Relaxed crystal structures

LiLa2TaO6 (P21/c), relaxed in r2SCAN:
{"group": "P2_1/c", "cell": {"a": 5.625, "b": 5.774, "c": 9.723, "beta": 125.03}, "sites": [["Li", "2a", 0, 0, 0], ["La", "4e", 0.2378, 0.0498, 0.7481], ["Ta", "2d", 0.5, 0, 0.5], ["O", "4e", 0.1684, 0.1905, 0.454], ["O", "4e", 0.26, 0.7163, 0.4478], ["O", "4e", 0.354, 0.0313, 0.2602]]}

LiLa2TaO6 (P21/c), relaxed in PBE0:
{"group": "P2_1/c", "cell": {"a": 5.613, "b": 5.801, "c": 9.702, "beta": 124.93}, "sites": [["Li", "2a", 0, 0, 0], ["La", "4e", 0.2363, 0.0535, 0.7479], ["Ta", "2d", 0.5, 0, 0.5], ["O", "4e", 0.1667, 0.1874, 0.4529], ["O", "4e", 0.2607, 0.7169, 0.4453], ["O", "4e", 0.3587, 0.0348, 0.2613]]}
